Relaxed crystal structures

BaPd2Cd2 (I4/mmm), relaxed in PBEsol:
{"group": "I4/mmm", "cell": {"a": 4.393, "c": 11.979}, "sites": [["Ba", "2a", 0, 0, 0], ["Cd", "4d", 0, 0.5, 0.25], ["Pd", "4e", 0, 0, 0.3892]]}

BaPdCd2 (Cmcm), relaxed in r2SCAN:
{"group": "Cmcm", "cell": {"a": 4.506, "b": 11.33, "c": 8.247}, "sites": [["Ba", "4c", 0, 0.4449, 0.25], ["Pd", "4c", 0, 0.7207, 0.25], ["Cd", "8f", 0, 0.1629, 0.0572]]}

BaPd2Ga2 (Fddd), relaxed in PBEsol:
{"group": "Fddd", "origin": 2, "cell": {"a": 5.963, "b": 10.848, "c": 13.566}, "sites": [["Ba", "8a", 0.125, 0.125, 0.125], ["Pd", "16g", 0.125, 0.125, 0.5113], ["Ga", "16f", 0.125, 0.442, 0.125]]}

BaPd2Hg2 (I4/mmm), relaxed in r2SCAN:
{"group": "I4/mmm", "cell": {"a": 4.636, "c": 11.458}, "sites": [["Ba", "2a", 0, 0, 0], ["Hg", "4d", 0, 0.5, 0.25], ["Pd", "4e", 0, 0, 0.385]]}

BaPdZn (P63/mmc), relaxed in PBEsol:
{"group": "P6_3/mmc", "cell": {"a": 4.423, "c": 9.033}, "sites": [["Ba", "2a", 0, 0, 0], ["Pd", "2c", "1/3", "2/3", 0.25], ["Zn", "2d", "1/3", "2/3", 0.75]]}
